Relaxed structures: Pm-3m ScPd3(100) on P4/mmm CoPt(001)

1 cell of ScPd3(100) on 2 of CoPt(001), with [001] along [110]; the film is strained by −4.7% and −4.7% in the plane and +5.1% along its normal. The learned potential PET-MAD placed the film on the substrate, for up to three pairs of terminations. DFT then relaxed up to 6 Å on each side of the interface, with the rest of the substrate held and the rest of the film rigid, and the same atoms of each slab alone.

The interface (8 Co, 9 Pd, 8 Pt and 3 Sc atoms), relaxed in r2SCAN+rVV10:
28
Lattice="2.6719 2.6719 0 -2.6719 2.6719 0 0 0 38.4" pbc="T T F"
Pt -1.336 1.336 6.619
Pt 1.336 1.336 6.619
Co 0 0 8.475
Co 0 2.672 8.475
Pt -1.336 1.336 10.33
Pt 1.336 1.336 10.33
Co 0 0 12.186
Co 0 2.672 12.186
Pt -1.336 1.336 14.042
Pt 1.336 1.336 14.042
Co 0 0 15.881
Co 0 2.672 15.875
Pt -1.336 1.336 17.723
Pt 1.336 1.336 17.736
Co 0 0 19.537
Co 0 2.672 19.536
Pd -1.336 1.336 21.469
Sc 1.336 1.336 21.638
Pd 0 0 23.593
Pd 0 2.672 23.593
Pd -1.336 1.336 25.663
Sc -1.336 4.007 25.66
Pd 0.001 2.671 27.73
Pd 2.672 2.671 27.729
Pd -1.335 1.337 29.787
Sc -1.337 4.006 29.854
Pd 0 2.671 31.84
Pd -0.001 5.342 31.84

The strained slab of Pm-3m ScPd3(100) alone (9 Pd and 3 Sc atoms), relaxed in r2SCAN+rVV10:
12
Lattice="2.6719 2.6719 0 -2.6719 2.6719 0 0 0 24" pbc="T T F"
Pd -1.334 1.335 6.863
Sc -1.334 4.007 6.968
Pd -2.669 2.671 8.917
Pd 0.002 2.67 8.917
Pd -1.334 1.335 10.995
Sc -1.334 4.006 10.998
Pd -2.67 2.671 13.075
Pd 0.003 2.671 13.075
Pd -1.333 1.336 15.132
Sc -1.334 4.005 15.199
Pd 0.002 2.671 17.186
Pd 0.001 5.342 17.186

The interface (8 Co, 9 Pd, 8 Pt and 3 Sc atoms), relaxed in r2SCAN+rVV10:
28
Lattice="2.6719 2.6719 0 -2.6719 2.6719 0 0 0 38.4" pbc="T T F"
Co 0 0 6.514
Co 0 2.672 6.514
Pt -1.336 1.336 8.37
Pt 1.336 1.336 8.37
Co 0 0 10.226
Co 0 2.672 10.226
Pt -1.336 1.336 12.081
Pt 1.336 1.336 12.081
Co 0 0 13.937
Co 0 2.672 13.937
Pt -1.336 1.336 15.775
Pt 1.336 1.336 15.775
Co 0 2.671 17.637
Co 2.672 2.671 17.637
Pt 1.336 1.335 19.447
Pt 1.336 4.007 19.447
Pd -0.001 2.671 21.551
Sc -0.001 5.342 21.605
Pd -1.337 4.006 23.64
Pd 1.335 4.006 23.64
Pd -0.001 2.67 25.724
Sc -0.001 5.342 25.687
Pd 1.334 1.334 27.782
Pd 1.335 4.006 27.783
Pd -0.001 2.671 29.84
Sc -0.002 5.34 29.907
Pd -1.338 4.005 31.893
Pd 1.335 4.006 31.893

The interface (8 Co, 9 Pd, 8 Pt and 3 Sc atoms), relaxed in r2SCAN+rVV10:
28
Lattice="2.6719 2.6719 0 -2.6719 2.6719 0 0 0 38.4" pbc="T T F"
Pt -1.336 1.336 6.612
Pt 1.336 1.336 6.612
Co 0 0 8.468
Co 0 2.672 8.468
Pt -1.336 1.336 10.324
Pt 1.336 1.336 10.324
Co 0 0 12.179
Co 0 2.672 12.179
Pt -1.336 1.336 14.035
Pt 1.336 1.336 14.035
Co 0 0 15.879
Co 0 2.672 15.877
Pt -1.336 1.336 17.722
Pt 1.336 1.336 17.722
Co -2.671 2.671 19.571
Co 0 2.671 19.559
Pd -1.335 1.335 21.36
Pd -1.335 4.007 21.36
Pd 0.001 2.671 23.442
Sc -2.671 2.67 23.514
Pd -1.335 1.334 25.532
Pd -1.335 4.006 25.532
Sc -2.669 2.668 27.596
Pd 0 2.671 27.608
Pd -1.337 4.006 29.69
Pd 1.336 4.006 29.691
Pd 0 2.671 31.695
Sc -2.669 2.671 31.806

The strained slab of Pm-3m ScPd3(100) alone (9 Pd and 3 Sc atoms), relaxed in r2SCAN+rVV10:
12
Lattice="2.6719 2.6719 0 -2.6719 2.6719 0 0 0 24" pbc="T T F"
Pd -1.334 4.005 6.774
Pd 1.338 4.005 6.774
Pd 0.002 2.668 8.798
Sc 0.002 5.34 8.857
Pd -1.335 4.005 10.902
Pd 1.338 4.004 10.903
Pd 0 2.67 12.986
Sc 0.003 5.338 12.973
Pd -1.336 4.004 15.068
Pd 1.337 4.004 15.068
Pd 0.001 2.669 17.073
Sc -2.669 2.669 17.184
